Relaxed point defects in W3SeF16 (P1)

Each is one defect in a periodic cell, named by the atoms that it adds and removes. Nearby atoms may have rearranged, and its site needn't be the most stable one. Unless it was free, the lattice is the bulk crystal's, which may come from another functional.

One W vacancy (F64Se4W11), relaxed in r2SCAN:
79
Lattice="10.1961 -0.0395 -0.0171 3.1095 -10.0067 0.0418 -6.1267 -12.5096 -13.1572" pbc="T T T"
F 6.763 -21.205 -12.978
F -0.369 -14.223 -13.027
F 3.789 -19.11 -12.843
W 3.13 -17.381 -12.771
W -0.846 -12.452 -12.819
F -1.362 -19.163 -12.744
W -1.98 -17.395 -12.709
Se -1.963 -21.811 -12.387
F 4.665 -13.487 -12.411
F -3.596 -18.137 -12.198
F 1.539 -18.149 -12.208
F -2.478 -13.097 -12.164
Se 0.231 -11.798 -10.99
Se 3.988 -16.508 -10.914
Se -1.136 -16.57 -10.828
F 4.398 -11.714 -10.794
F 2.327 -9.851 -9.165
F -2.761 -9.849 -9.18
F 1.333 -14.829 -9.1
F 6.431 -14.848 -9.113
F 3.631 -13.791 -8.479
F -1.49 -13.724 -8.478
F -0.486 -8.772 -8.55
F 4.629 -8.803 -8.546
F 1.422 -12.56 -7.851
F 6.481 -12.575 -7.86
F -2.71 -7.569 -7.937
F 2.423 -7.572 -7.933
W 7.195 -14.24 -7.556
W 3.108 -9.254 -7.616
W -2.004 -9.24 -7.621
W 2.115 -14.236 -7.543
F 2.802 -15.919 -7.253
F 7.924 -15.905 -7.267
F -1.291 -10.907 -7.312
F 3.802 -10.923 -7.29
F 6.675 -9.753 -6.709
F 1.585 -9.702 -6.682
F 0.595 -14.706 -6.614
F 5.689 -14.738 -6.622
F -1.251 -8.618 -6.064
F 3.865 -8.626 -6.06
F 2.885 -13.639 -5.987
F 7.956 -13.628 -5.999
F 0.515 -12.087 -5.01
F 1.495 -7.105 -4.955
F 6.574 -7.148 -4.978
F 5.562 -12.141 -4.939
F 2.769 -11.023 -4.292
F 7.811 -11.013 -4.322
F -1.344 -6.03 -4.318
F 3.773 -6.034 -4.297
F 5.588 -9.85 -3.706
F 0.542 -9.833 -3.725
F 6.628 -4.88 -3.714
F 1.562 -4.844 -3.671
W 1.224 -11.513 -3.406
W 6.302 -11.509 -3.386
W 7.327 -6.55 -3.419
W 2.245 -6.525 -3.39
F -1.184 -3.186 -3.187
F 2.962 -8.184 -3.096
F 8.043 -8.214 -3.124
F 3.955 -3.144 -3.116
F 9.868 -12.046 -2.58
F 0.742 -6.995 -2.456
F 5.833 -7.022 -2.472
F 4.819 -12.013 -2.446
F 8.127 -5.934 -1.855
F 12.134 -10.985 -1.837
F 7.096 -10.856 -1.832
F 3.036 -5.921 -1.812
F 4.59 -9.56 -0.963
F 9.563 -9.564 -0.996
F 5.419 -4.569 -0.855
F 10.497 -4.485 -0.937
F 3.179 -3.483 -0.268
F 8.227 -3.513 -0.335
F 7.411 -8.473 -0.169
